Relaxed surfaces of Y3Cr2Ga3O12 (Ia-3d)

Miller indices refer to the conventional cell with roughly a = 12.3 Å. A slab's termination, or an adsorbate's site, needn't be the most stable one. Unless it was free, the lattice is the bulk crystal's, which may come from another functional.

A (100) slab (16 Cr, 24 Ga, 96 O and 24 Y atoms), relaxed in r2SCAN with the first 68 atoms held:
160
Lattice="12.2814 0 0 0 12.2814 0 0 0 27.5814" pbc="T T F"
O 3.41 1.224 11.569
O 8.872 4.917 11.569
O 2.731 7.365 11.569
O 9.55 11.057 11.569
O 7.365 2.384 11.916
O 4.917 3.757 11.916
O 11.057 8.525 11.916
O 1.224 9.898 11.916
Y 1.535 0 12.256
Ga 4.606 0 12.256
Y 7.676 0 12.256
Ga 10.746 0 12.256
Cr 3.07 3.07 12.256
Cr 9.211 3.07 12.256
Ga 1.535 6.141 12.256
Y 4.606 6.141 12.256
Ga 7.676 6.141 12.256
Y 10.746 6.141 12.256
Cr 3.07 9.211 12.256
Cr 9.211 9.211 12.256
O 1.224 2.384 12.595
O 11.057 3.757 12.595
O 4.917 8.525 12.595
O 7.365 9.898 12.595
O 9.55 1.224 12.942
O 2.731 4.917 12.942
O 8.872 7.365 12.942
O 3.41 11.057 12.942
O 5.801 0.686 13.48
O 6.48 5.454 13.48
O 0.339 6.827 13.48
O 11.942 11.595 13.48
Ga 0 3.07 13.791
Y 6.141 3.07 13.791
Y 0 9.211 13.791
Ga 6.141 9.211 13.791
O 3.757 2.731 14.102
O 8.525 3.41 14.102
O 2.384 8.872 14.102
O 9.898 9.55 14.102
O 1.846 0.339 14.639
O 10.435 5.801 14.639
O 4.294 6.48 14.639
O 7.987 11.942 14.639
O 11.595 1.846 14.987
O 0.686 4.294 14.987
O 6.827 7.987 14.987
O 5.454 10.435 14.987
Cr 0 0 15.326
Cr 6.141 0 15.326
Ga 3.07 1.535 15.326
Y 9.211 1.535 15.326
Y 3.07 4.606 15.326
Ga 9.211 4.606 15.326
Cr 0 6.141 15.326
Cr 6.141 6.141 15.326
Ga 3.07 7.676 15.326
Y 9.211 7.676 15.326
Y 3.07 10.746 15.326
Ga 9.211 10.746 15.326
O 6.827 1.846 15.665
O 5.454 4.294 15.665
O 11.595 7.987 15.665
O 0.686 10.435 15.665
O 4.294 0.339 16.012
O 7.987 5.801 16.012
O 1.846 6.48 16.012
O 10.435 11.942 16.012
Y 6.141 3.07 7.885
Y 0 9.211 7.885
O 8.32 2.742 7.979
O 3.961 3.399 7.979
O 10.102 8.883 7.979
O 2.18 9.539 7.979
O 10.458 0.301 8.58
O 1.824 5.839 8.58
O 7.964 6.442 8.58
O 4.317 11.98 8.58
O 0.842 1.762 8.883
O 11.439 4.378 8.883
O 5.298 7.903 8.883
O 6.983 10.519 8.883
Ga 9.207 1.554 9.092
Ga 3.074 4.587 9.092
Ga 9.215 7.694 9.092
Ga 3.066 10.728 9.092
Cr 0.016 0.152 9.296
Y 3.068 1.54 9.278
Y 9.214 4.601 9.278
Cr 12.265 5.989 9.296
Cr 6.125 6.292 9.296
Y 3.073 7.68 9.278
Y 9.208 10.742 9.278
Cr 6.157 12.13 9.296
O 5.585 1.8 9.503
O 6.696 4.34 9.503
O 0.556 7.941 9.503
O 11.726 10.481 9.503
O 8.003 0.364 9.879
O 4.279 5.776 9.879
O 10.419 6.505 9.879
O 1.862 11.917 9.879
O 9.863 2.706 10.4
O 2.419 3.435 10.4
O 8.559 8.847 10.4
O 3.722 9.575 10.4
Y 0 3.07 10.499
Y 6.141 9.211 10.499
Ga 6.141 3.07 10.753
Ga 0 9.211 10.753
O 11.946 0.702 11.062
O 0.335 5.439 11.062
O 6.476 6.843 11.062
O 5.805 11.58 11.062
O 2.477 2.778 16.541
O 9.805 3.363 16.541
O 3.664 8.919 16.541
O 8.617 9.503 16.541
Y 0 3.07 16.813
Y 6.141 9.211 16.813
Ga 6.141 3.07 16.952
Ga 0 9.211 16.952
O 0.359 0.726 17.154
O 11.923 5.415 17.154
O 5.782 6.866 17.154
O 6.5 11.556 17.154
O 8.669 1.173 18.037
O 4.999 2.188 18.044
O 7.283 3.953 18.044
O 3.612 4.968 18.037
O 9.753 7.314 18.037
O 1.142 8.328 18.044
O 11.139 10.094 18.044
O 2.529 11.109 18.037
Cr 3.259 2.959 18.297
Cr 9.023 3.182 18.297
Cr 2.882 9.099 18.297
Cr 9.399 9.323 18.297
Y 10.733 0.117 18.398
Y 1.549 6.024 18.398
Y 7.689 6.257 18.398
Y 4.592 12.165 18.398
Ga 1.488 0.345 18.62
O 10.866 2.597 18.65
O 1.416 3.543 18.65
Ga 10.793 5.796 18.62
Ga 4.653 6.485 18.62
O 7.556 8.738 18.65
O 4.725 9.684 18.65
Ga 7.629 11.937 18.62
O 2.98 1.258 19.097
O 9.302 4.883 19.097
O 3.161 7.398 19.097
O 9.12 11.024 19.097
Ga 0 3.07 19.709
Ga 6.141 9.211 19.709
O 0.187 1.014 19.824
O 12.094 5.126 19.824
O 5.953 7.155 19.824
O 6.328 11.267 19.824

A (110) slab (16 Cr, 24 Ga, 96 O and 24 Y atoms), relaxed in r2SCAN with the first 84 atoms held:
160
Lattice="10.636 0 0 -3.5453 10.0277 0 0 0 32.6685" pbc="T T F"
Cr 1.773 2.507 11.992
Cr 7.091 2.507 11.992
Cr 0 7.521 11.992
Cr 5.318 7.521 11.992
O 7.564 4.433 12.238
O 4.844 5.594 12.238
O 0.907 0.858 12.717
O 0.866 9.17 12.717
O 3.431 1.75 12.812
O -1.658 8.278 12.812
Ga 9.75 0.627 13.078
O 8.749 2.175 13.058
Y -0.886 4.387 13.078
Y 2.659 5.641 13.078
O 3.66 7.853 13.058
Ga 2.659 9.401 13.078
O 1.299 3.683 13.538
O 0.474 6.345 13.538
O 6.225 2.703 13.783
O 6.184 7.324 13.783
Y 2.659 0 14.163
Ga 4.432 2.507 14.163
Y 6.204 5.014 14.163
Ga -2.659 7.521 14.163
O 4.019 4.263 14.543
O 8.39 5.764 14.543
O 9.37 0.055 14.789
O 3.039 9.973 14.789
Y 7.977 1.88 15.249
Ga 0.886 3.134 15.249
Ga 0.886 6.894 15.249
Y 4.432 8.148 15.249
O -0.907 3.561 15.269
O 2.68 6.467 15.269
O 4.052 1.311 15.514
O -2.279 8.717 15.514
O 1.266 1.366 15.609
O 0.506 8.662 15.609
O 7.205 3.925 16.089
O 5.204 6.103 16.089
Cr 0 0 16.334
Cr 5.318 0 16.334
Cr -1.773 5.014 16.334
Cr 3.545 5.014 16.334
O 1.887 3.925 16.58
O -0.114 6.103 16.58
O 6.584 1.366 17.06
O 5.824 8.662 17.06
O 9.37 1.311 17.154
O 3.039 8.717 17.154
Y 2.659 1.88 17.42
Ga 6.204 3.134 17.42
O 4.411 3.561 17.4
O 7.998 6.467 17.4
Ga 6.204 6.894 17.42
Y -0.886 8.148 17.42
O 4.052 0.055 17.88
O -2.279 9.973 17.88
O -1.299 4.263 18.125
O 3.072 5.764 18.125
Y 7.977 0 18.505
Ga -0.886 2.507 18.505
Y 0.886 5.014 18.505
Ga 2.659 7.521 18.505
O 0.907 2.703 18.885
O 0.866 7.324 18.885
O 6.617 3.683 19.131
O 5.792 6.345 19.131
Ga 4.432 0.627 19.591
O 3.431 2.175 19.611
Y 4.432 4.387 19.591
Y 7.977 5.641 19.591
O -1.658 7.853 19.611
Ga -2.659 9.401 19.591
O 8.749 1.75 19.856
O 3.66 8.278 19.856
O 6.225 0.858 19.951
O 6.184 9.17 19.951
O 2.246 4.433 20.431
O -0.474 5.594 20.431
Cr 1.773 2.507 20.676
Cr 7.091 2.507 20.676
Cr 0 7.521 20.676
Cr 5.318 7.521 20.676
Cr 9.324 0.561 7.662
O 7.796 1.404 7.842
Cr 3.454 5.145 7.797
O 3.185 6.811 8.001
O 5.391 8.907 7.968
O 2.171 3.915 8.155
O -0.671 3.756 8.622
O 0.64 6.877 8.591
O -2.52 8.131 8.717
O 4.484 1.937 8.766
Y 6.535 3.009 8.818
Y 6.056 7.017 8.87
O 4.795 4.86 8.985
Ga -0.824 7.748 8.987
Ga 2.889 2.611 9.216
O 7.293 5.078 9.206
O 10.142 0.751 9.348
Ga 2.396 7.538 9.598
O 2.234 9.341 9.579
Y 0.684 4.946 9.709
Ga 9.744 2.506 9.859
Y 4.31 9.903 9.989
O 7.98 2.227 10.321
O 4.378 7.637 10.27
O 2.177 1.382 10.374
O -0.484 8.763 10.497
Y 4.452 0.595 10.789
Ga 4.562 4.441 10.844
Ga 7.894 5.607 10.838
Y -2.66 9.412 10.795
O 5.539 2.911 10.914
O 2.75 3.959 10.913
O 6.94 7.216 10.945
O -0.939 5.94 11.134
O 1.692 6.666 11.134
O 0.108 3.258 11.252
O 5.798 9.452 11.736
O 6.581 0.614 11.793
O 1.263 0.614 20.876
O 0.48 9.452 20.933
O 5.426 3.258 21.417
O 4.379 5.94 21.534
O 7.01 6.666 21.534
O 1.622 7.216 21.723
O 0.221 2.911 21.754
O 8.068 3.959 21.755
Ga -0.756 4.441 21.824
Ga 2.576 5.607 21.83
Y 9.77 0.595 21.88
Y 2.658 9.412 21.874
O 4.834 8.763 22.171
O 7.495 1.382 22.294
O 2.662 2.227 22.348
O -0.94 7.637 22.399
Y -1.008 9.903 22.679
Ga 4.426 2.506 22.809
Y 6.002 4.946 22.959
Ga 7.714 7.538 23.07
O -3.084 9.341 23.09
O 4.824 0.751 23.321
Ga 8.207 2.611 23.452
O 1.975 5.078 23.462
O -0.523 4.86 23.684
Ga 4.494 7.748 23.681
Y 0.738 7.017 23.798
O 9.802 1.937 23.903
Y 1.217 3.009 23.851
O 4.647 3.756 24.046
O 2.798 8.131 23.952
O 5.958 6.877 24.077
O 7.489 3.915 24.513
O -2.133 6.811 24.668
O 0.073 8.907 24.7
O 2.478 1.404 24.827
Cr 8.772 5.145 24.872
Cr 4.006 0.561 25.007

A (100) slab (16 Cr, 24 Ga, 96 O and 24 Y atoms, net moment 5.3 μB), relaxed in r2SCAN with the first 64 atoms held:
160
Lattice="12.2814 0 0 0 12.2814 0 0 0 27.2702" pbc="T T F"
O 1.846 0.339 11.569
O 10.435 5.801 11.569
O 4.294 6.48 11.569
O 7.987 11.942 11.569
O 11.595 1.846 11.916
O 0.686 4.294 11.916
O 6.827 7.987 11.916
O 5.454 10.435 11.916
Cr 0 0 12.256
Cr 6.141 0 12.256
Ga 3.07 1.535 12.256
Y 9.211 1.535 12.256
Y 3.07 4.606 12.256
Ga 9.211 4.606 12.256
Cr 0 6.141 12.256
Cr 6.141 6.141 12.256
Ga 3.07 7.676 12.256
Y 9.211 7.676 12.256
Y 3.07 10.746 12.256
Ga 9.211 10.746 12.256
O 6.827 1.846 12.595
O 5.454 4.294 12.595
O 11.595 7.987 12.595
O 0.686 10.435 12.595
O 4.294 0.339 12.942
O 7.987 5.801 12.942
O 1.846 6.48 12.942
O 10.435 11.942 12.942
O 2.384 2.731 13.48
O 9.898 3.41 13.48
O 3.757 8.872 13.48
O 8.525 9.55 13.48
Y 0 3.07 13.791
Ga 6.141 3.07 13.791
Ga 0 9.211 13.791
Y 6.141 9.211 13.791
O 0.339 0.686 14.102
O 11.942 5.454 14.102
O 5.801 6.827 14.102
O 6.48 11.595 14.102
O 8.872 1.224 14.639
O 3.41 4.917 14.639
O 9.55 7.365 14.639
O 2.731 11.057 14.639
O 4.917 2.384 14.987
O 7.365 3.757 14.987
O 1.224 8.525 14.987
O 11.057 9.898 14.987
Ga 1.535 0 15.326
Y 4.606 0 15.326
Ga 7.676 0 15.326
Y 10.746 0 15.326
Cr 3.07 3.07 15.326
Cr 9.211 3.07 15.326
Y 1.535 6.141 15.326
Ga 4.606 6.141 15.326
Y 7.676 6.141 15.326
Ga 10.746 6.141 15.326
Cr 3.07 9.211 15.326
Cr 9.211 9.211 15.326
O 11.057 2.384 15.665
O 1.224 3.757 15.665
O 7.365 8.525 15.665
O 4.917 9.898 15.665
Ga 6.141 3.07 7.337
Ga 0 9.211 7.337
Y 0 3.07 7.86
Y 6.141 9.211 7.86
O 11.972 0.886 7.987
O 0.31 5.255 7.987
O 6.45 7.027 7.987
O 5.831 11.396 7.987
O 3.376 1.233 8.543
O 8.905 4.908 8.543
O 2.765 7.374 8.543
O 9.517 11.048 8.543
O 7.349 2.324 8.774
O 4.933 3.816 8.774
O 11.073 8.465 8.774
O 1.208 9.957 8.774
Ga 10.755 0.022 9.09
Ga 1.527 6.119 9.09
Ga 7.667 6.163 9.09
Ga 4.614 12.259 9.09
Cr 3.207 3.057 9.25
Cr 9.075 3.083 9.25
Cr 2.934 9.198 9.25
Cr 9.347 9.224 9.25
Y 1.519 0.048 9.297
Y 10.762 6.092 9.297
Y 4.622 6.189 9.297
Y 7.66 12.233 9.297
O 1.274 2.511 9.504
O 11.007 3.63 9.504
O 4.866 8.652 9.504
O 7.415 9.77 9.504
O 9.513 1.221 9.804
O 2.768 4.92 9.804
O 8.909 7.361 9.804
O 3.373 11.061 9.804
O 5.779 0.663 10.375
O 6.502 5.477 10.375
O 0.362 6.804 10.375
O 11.92 11.618 10.375
Y 6.141 3.07 10.669
Y 0 9.211 10.669
Ga 0 3.07 10.766
Ga 6.141 9.211 10.766
O 3.789 2.733 11.034
O 8.492 3.408 11.034
O 2.352 8.873 11.034
O 9.93 9.549 11.034
O 2.736 1.219 15.951
O 9.545 4.921 15.951
O 3.404 7.36 15.951
O 8.877 11.062 15.951
O 6.477 0.754 16.489
O 5.804 5.387 16.489
O 11.945 6.895 16.489
O 0.337 11.527 16.489
Ga 0 3.07 16.952
Y 6.141 3.07 17.006
Y 0 9.211 17.006
Ga 6.141 9.211 16.952
O 8.501 2.736 17.091
O 3.781 3.405 17.091
O 9.921 8.877 17.091
O 2.36 9.545 17.091
O 10.464 0.402 17.665
O 1.818 5.739 17.665
O 7.958 6.542 17.665
O 4.323 11.88 17.665
O 0.619 1.642 17.871
O 11.662 4.499 17.871
O 5.522 7.783 17.871
O 6.76 10.639 17.871
Cr 6.233 0.132 18.235
Cr 6.048 6.008 18.235
Cr 12.189 6.273 18.235
Cr 0.093 12.149 18.235
Y 2.954 1.551 18.353
Ga 9.271 1.62 18.425
Ga 3.01 4.521 18.425
Y 9.327 4.59 18.353
Y 3.186 7.692 18.353
Ga 9.151 7.761 18.425
Ga 3.13 10.661 18.425
Y 9.095 10.73 18.353
O 5.42 1.61 18.659
O 6.862 4.531 18.659
O 0.721 7.75 18.659
O 11.56 10.672 18.659
O 7.916 0.382 18.857
O 4.365 5.759 18.857
O 10.506 6.523 18.857
O 1.776 11.9 18.857
O 9.715 2.915 19.534
O 2.566 3.226 19.534
O 8.707 9.056 19.534
O 3.575 9.366 19.534
